Relaxed crystal structures

Ca2CrN3 (P-1), relaxed in PBE:
{"group": "P-1", "cell": {"a": 5.585, "b": 5.734, "c": 6.338, "alpha": 72.51, "beta": 67.63, "gamma": 63.55}, "sites": [["Ca", "2i", 0.0904, 0.1857, 0.1762], ["Ca", "2i", 0.3434, 0.5516, 0.3005], ["Cr", "2i", 0.354, 0.0592, 0.6892], ["N", "2i", 0.1043, 0.3651, 0.7475], ["N", "2i", 0.3115, 0.8972, 0.4935], ["N", "2i", 0.4081, 0.829, 0.9259]]}

CaSiN2 (I-42d), relaxed in PBE:
{"group": "I-42d", "cell": {"a": 5.251, "c": 7.109}, "sites": [["Si", "4a", 0, 0, 0], ["Ca", "4b", 0, 0, 0.5], ["N", "8d", 0.1479, 0.25, 0.125]]}

CaBe2N2 (P-3m1), relaxed in PBE:
{"group": "P-3m1", "cell": {"a": 3.1, "c": 5.545}, "sites": [["Ca", "1a", 0, 0, 0], ["Be", "2d", "1/3", "2/3", 0.6127], ["N", "2d", "1/3", "2/3", 0.2985]]}

CaTiN2 (R-3m), relaxed in PBE:
{"group": "R-3m", "cell": {"a": 3.138, "c": 16.402}, "sites": [["Ca", "3a", 0, 0, 0], ["Ti", "3b", 0, 0, 0.5], ["N", "6c", 0, 0, 0.2351]]}

CaBe2N2 (Pnma), relaxed in PBE:
{"group": "Pnma", "cell": {"a": 7.226, "b": 3.023, "c": 8.477}, "sites": [["Ca", "4c", 0.2566, 0.25, 0.3071], ["Be", "4c", 0.0537, 0.25, 0.5729], ["Be", "4c", 0.0958, 0.25, 0.0456], ["N", "4c", 0.4822, 0.25, 0.6425], ["N", "4c", 0.3484, 0.25, 0.0303]]}

Ca2Be2TiN4 (P21/m), relaxed in PBE:
{"group": "P2_1/m", "cell": {"a": 5.367, "b": 7.205, "c": 5.563, "beta": 92.78}, "sites": [["Ca", "2a", 0, 0, 0], ["Ca", "2e", 0.054, 0.25, 0.5247], ["Be", "4f", 0.4197, 0.5813, 0.3592], ["Ti", "2e", 0.5643, 0.25, 0.159], ["N", "2e", 0.229, 0.25, 0.1605], ["N", "2e", 0.7022, 0.25, 0.8204], ["N", "4f", 0.3087, 0.5382, 0.6456]]}

Ca2Be2SiN4 (P21), no spin, relaxed in PBE:
{"group": "P2_1", "cell": {"a": 5.465, "b": 6.848, "c": 5.34, "beta": 88.89}, "sites": [["Ca", "2a", 0.0148, 0, -0.0423], ["Ca", "2a", 0.4886, 0.269, 0.0435], ["Si", "2a", 0.8111, 0.2753, 0.6069], ["Be", "2a", 0.3187, 0.4869, 0.5839], ["Be", "2a", 0.8475, 0.656, 0.5713], ["N", "2a", 0.6731, 0.0626, 0.7276], ["N", "2a", 0.6555, 0.4906, 0.7031], ["N", "2a", 0.1336, 0.2824, 0.6949], ["N", "2a", 0.1386, 0.7077, 0.7068]]}

Ca4Be5B2N8 (Cm), no spin, relaxed in PBE:
{"group": "Cm", "cell": {"a": 7.817, "b": 6.883, "c": 7.675, "beta": 87.28}, "sites": [["Ca", "4b", 0, 0.2641, 0], ["Ca", "4b", -0.005, 0.2674, 0.4659], ["B", "2a", 0.1521, 0, 0.2381], ["B", "2a", 0.7719, 0, 0.3614], ["Be", "2a", 0.243, 0, 0.8654], ["Be", "2a", 0.2321, 0, 0.6093], ["Be", "2a", 0.8774, 0, 0.7361], ["Be", "2a", 0.6192, 0, 0.726], ["Be", "2a", 0.7622, 0, 0.1048], ["N", "2a", 0.2436, 0, 0.0712], ["N", "2a", 0.2217, 0, 0.4061], ["N", "2a", 0.0746, 0, 0.7527], ["N", "2a", 0.4147, 0, 0.7231], ["N", "2a", 0.7654, 0, 0.5524], ["N", "2a", 0.735, 0, 0.9011], ["N", "2a", 0.6196, 0, 0.2601], ["N", "2a", 0.938, 0, 0.2347]]}

Ca4Be5B2N8 (P1), no spin, relaxed in PBE:
{"group": "P1", "cell": {"a": 10.637, "b": 5.59, "c": 5.186, "alpha": 57.56, "beta": 58.44, "gamma": 89.33}, "sites": [["Ca", "1a", 0.875, 0.75, 0.5], ["Ca", "1a", 0.1021, 0.2678, 0.5311], ["Ca", "1a", 0.3259, 0.7928, 0.5713], ["Ca", "1a", 0.6076, 0.2786, 0.5495], ["B", "1a", 0.9272, 0.3966, 0.0442], ["B", "1a", 0.1686, 0.1755, 0.0121], ["Be", "1a", 0.2948, 0.9268, 0.0179], ["Be", "1a", 0.5404, 0.6637, 0.0514], ["Be", "1a", 0.4199, 0.4291, 0.016], ["Be", "1a", 0.664, 0.1493, 0.0711], ["Be", "1a", 0.7918, 0.8759, 0.0378], ["N", "1a", 0.065, 0.346, 0.0484], ["N", "1a", 0.8789, 0.6443, 0.0354], ["N", "1a", 0.157, 0.9418, -0.0302], ["N", "1a", 0.3057, 0.2174, 0.0339], ["N", "1a", 0.5708, 0.3798, 0.0306], ["N", "1a", 0.3926, 0.714, 0.0251], ["N", "1a", 0.6295, 0.8617, 0.0834], ["N", "1a", 0.833, 0.1862, 0.0434]]}

Ca4Be5B2N8 (Cmm2), no spin, relaxed in PBE:
{"group": "Cmm2", "cell": {"a": 6.69, "b": 8.103, "c": 7.652}, "sites": [["Ca", "4c", 0.25, 0.25, 0], ["Ca", "4c", 0.25, 0.25, 0.4523], ["Be", "2a", 0, 0, 0.6006], ["Be", "2a", 0, 0, 0.8467], ["Be", "2b", 0, 0.5, 0.3513], ["Be", "4e", 0, 0.371, 0.7289], ["B", "2a", 0, 0, 0.2224], ["B", "2b", 0, 0.5, 0.1012], ["N", "2a", 0, 0, 0.0498], ["N", "2a", 0, 0, 0.3961], ["N", "2b", 0, 0.5, 0.5599], ["N", "2b", 0, 0.5, 0.907], ["N", "4e", 0, 0.1692, 0.7236], ["N", "4e", 0, 0.3473, 0.2105]]}

Ca4Be5B2N8 (Cmm2), relaxed in PBE:
{"group": "Cmm2", "cell": {"a": 6.689, "b": 8.103, "c": 7.652}, "sites": [["Ca", "4c", 0.25, 0.25, 0], ["Ca", "4c", 0.25, 0.25, 0.4523], ["Be", "2a", 0, 0, 0.6006], ["Be", "2a", 0, 0, 0.8467], ["Be", "2b", 0, 0.5, 0.3513], ["Be", "4e", 0, 0.371, 0.7289], ["B", "2a", 0, 0, 0.2224], ["B", "2b", 0, 0.5, 0.1012], ["N", "2a", 0, 0, 0.0498], ["N", "2a", 0, 0, 0.3961], ["N", "2b", 0, 0.5, 0.5599], ["N", "2b", 0, 0.5, 0.907], ["N", "4e", 0, 0.1692, 0.7236], ["N", "4e", 0, 0.3473, 0.2105]]}
